Relaxed structures: Ta4Pt

In Ta4Pt, a fraction x of the Ta atoms was replaced by Nb. Every composition used one cell of 10 atoms with 8 of these sites, and the atoms and the lattice relaxed.

Ta4Pt (Fmmm), relaxed in MS1 (VASP):
{"group": "Fmmm", "cell": {"a": 3.538, "b": 4.34, "c": 22.157}, "sites": [["Pt", "4a", 0, 0, 0], ["Ta", "8i", 0, 0, 0.1967], ["Ta", "8i", 0, 0, 0.406]]}

Ta4Pt (Fmmm), relaxed in r2SCAN+D3(BJ) (our DFT code):
{"group": "Fmmm", "cell": {"a": 3.555, "b": 4.373, "c": 22.106}, "sites": [["Pt", "4a", 0, 0, 0], ["Ta", "8i", 0, 0, 0.1966], ["Ta", "8i", 0, 0, 0.4057]]}

Ta5Nb3Pt2 (Amm2), relaxed in r2SCAN (our DFT code):
{"group": "Amm2", "cell": {"a": 3.552, "b": 4.384, "c": 22.376}, "sites": [["Nb", "2a", 0, 0, 0.1972], ["Nb", "2a", 0, 0, 0.5933], ["Nb", "2b", 0.5, 0, 0.9063], ["Pt", "2a", 0, 0, 0.0016], ["Pt", "2b", 0.5, 0, 0.4984], ["Ta", "2a", 0, 0, 0.4057], ["Ta", "2a", 0, 0, 0.8041], ["Ta", "2b", 0.5, 0, 0.0943], ["Ta", "2b", 0.5, 0, 0.3024], ["Ta", "2b", 0.5, 0, 0.6968]]}

Ta5Nb3Pt2 (Amm2), relaxed in PBEsol (our DFT code):
{"group": "Amm2", "cell": {"a": 3.498, "b": 4.37, "c": 22.283}, "sites": [["Nb", "2a", 0, 0, 0.1975], ["Nb", "2a", 0, 0, 0.5939], ["Nb", "2b", 0.5, 0, 0.9057], ["Pt", "2a", 0, 0, 0.001], ["Pt", "2b", 0.5, 0, 0.4989], ["Ta", "2a", 0, 0, 0.4053], ["Ta", "2a", 0, 0, 0.8035], ["Ta", "2b", 0.5, 0, 0.0947], ["Ta", "2b", 0.5, 0, 0.3022], ["Ta", "2b", 0.5, 0, 0.6972]]}

Ta5Nb3Pt2 (Amm2), relaxed in r2SCAN+D3(BJ) (our DFT code):
{"group": "Amm2", "cell": {"a": 3.526, "b": 4.369, "c": 22.291}, "sites": [["Nb", "2a", 0, 0, 0.1973], ["Nb", "2a", 0, 0, 0.5935], ["Nb", "2b", 0.5, 0, 0.9061], ["Pt", "2a", 0, 0, 0.0014], ["Pt", "2b", 0.5, 0, 0.4985], ["Ta", "2a", 0, 0, 0.4055], ["Ta", "2a", 0, 0, 0.8039], ["Ta", "2b", 0.5, 0, 0.0945], ["Ta", "2b", 0.5, 0, 0.3023], ["Ta", "2b", 0.5, 0, 0.6969]]}

Ta3Nb5Pt2 (Amm2), relaxed in r2SCAN (our DFT code):
{"group": "Amm2", "cell": {"a": 3.531, "b": 4.382, "c": 22.505}, "sites": [["Nb", "2a", 0, 0, 0.5942], ["Nb", "2b", 0.5, 0, 0.0937], ["Nb", "2b", 0.5, 0, 0.3033], ["Nb", "2b", 0.5, 0, 0.6971], ["Nb", "2b", 0.5, 0, 0.9061], ["Pt", "2a", 0, 0, 0], ["Pt", "2b", 0.5, 0, 0.499], ["Ta", "2a", 0, 0, 0.1975], ["Ta", "2a", 0, 0, 0.4061], ["Ta", "2a", 0, 0, 0.8031]]}

Ta3Nb5Pt2 (Amm2), relaxed in PBEsol (our DFT code):
{"group": "Amm2", "cell": {"a": 3.468, "b": 4.371, "c": 22.418}, "sites": [["Nb", "2a", 0, 0, 0.5947], ["Nb", "2b", 0.5, 0, 0.0943], ["Nb", "2b", 0.5, 0, 0.3028], ["Nb", "2b", 0.5, 0, 0.6975], ["Nb", "2b", 0.5, 0, 0.9055], ["Pt", "2a", 0, 0, 0.9999], ["Pt", "2b", 0.5, 0, 0.4994], ["Ta", "2a", 0, 0, 0.1977], ["Ta", "2a", 0, 0, 0.4055], ["Ta", "2a", 0, 0, 0.8027]]}

Ta3Nb5Pt2 (Amm2), relaxed in MS1 (VASP):
{"group": "Amm2", "cell": {"a": 3.506, "b": 4.339, "c": 22.47}, "sites": [["Nb", "2a", 0, 0, 0.5936], ["Nb", "2b", 0.5, 0, 0.0933], ["Nb", "2b", 0.5, 0, 0.3031], ["Nb", "2b", 0.5, 0, 0.6975], ["Nb", "2b", 0.5, 0, 0.9064], ["Pt", "2a", 0, 0, 0.9999], ["Pt", "2b", 0.5, 0, 0.4992], ["Ta", "2a", 0, 0, 0.1975], ["Ta", "2a", 0, 0, 0.4065], ["Ta", "2a", 0, 0, 0.8032]]}

Ta3Nb5Pt2 (Amm2), relaxed in r2SCAN+D3(BJ) (our DFT code):
{"group": "Amm2", "cell": {"a": 3.501, "b": 4.366, "c": 22.424}, "sites": [["Nb", "2a", 0, 0, 0.5944], ["Nb", "2b", 0.5, 0, 0.0939], ["Nb", "2b", 0.5, 0, 0.3031], ["Nb", "2b", 0.5, 0, 0.6972], ["Nb", "2b", 0.5, 0, 0.9059], ["Pt", "2a", 0, 0, 0.9999], ["Pt", "2b", 0.5, 0, 0.4992], ["Ta", "2a", 0, 0, 0.1976], ["Ta", "2a", 0, 0, 0.4059], ["Ta", "2a", 0, 0, 0.803]]}

Ta3Nb5Pt2 (Amm2), relaxed in HSE06 (our DFT code):
{"group": "Amm2", "cell": {"a": 3.548, "b": 4.344, "c": 22.464}, "sites": [["Nb", "2a", 0, 0, 0.594], ["Nb", "2b", 0.5, 0, 0.0932], ["Nb", "2b", 0.5, 0, 0.304], ["Nb", "2b", 0.5, 0, 0.6961], ["Nb", "2b", 0.5, 0, 0.9064], ["Pt", "2a", 0, 0, 0.9998], ["Pt", "2b", 0.5, 0, 0.4995], ["Ta", "2a", 0, 0, 0.1969], ["Ta", "2a", 0, 0, 0.4066], ["Ta", "2a", 0, 0, 0.8035]]}

TaNb3Pt (Cmmm), relaxed in PBEsol (our DFT code):
{"group": "Cmmm", "cell": {"a": 4.372, "b": 22.485, "c": 3.452}, "sites": [["Nb", "4i", 0, 0.4052, 0], ["Nb", "4j", 0, 0.0944, 0.5], ["Nb", "4j", 0, 0.3027, 0.5], ["Pt", "2a", 0, 0, 0], ["Pt", "2c", 0, 0.5, 0.5], ["Ta", "4i", 0, 0.198, 0]]}

TaNb3Pt (Cmmm), relaxed in r2SCAN+D3(BJ) (our DFT code):
{"group": "Cmmm", "cell": {"a": 4.37, "b": 22.497, "c": 3.483}, "sites": [["Nb", "4i", 0, 0.4055, 0], ["Nb", "4j", 0, 0.094, 0.5], ["Nb", "4j", 0, 0.303, 0.5], ["Pt", "2a", 0, 0, 0], ["Pt", "2c", 0, 0.5, 0.5], ["Ta", "4i", 0, 0.1979, 0]]}

Nb4Pt (Fmmm), relaxed in MS1 (VASP):
{"group": "Fmmm", "cell": {"a": 3.495, "b": 4.324, "c": 22.693}, "sites": [["Nb", "8i", 0, 0, 0.1969], ["Nb", "8i", 0, 0, 0.4071], ["Pt", "4a", 0, 0, 0]]}

Nb4Pt (Fmmm), relaxed in r2SCAN+D3(BJ) (our DFT code):
{"group": "Fmmm", "cell": {"a": 3.461, "b": 4.358, "c": 22.655}, "sites": [["Nb", "8i", 0, 0, 0.1972], ["Nb", "8i", 0, 0, 0.4059], ["Pt", "4a", 0, 0, 0]]}
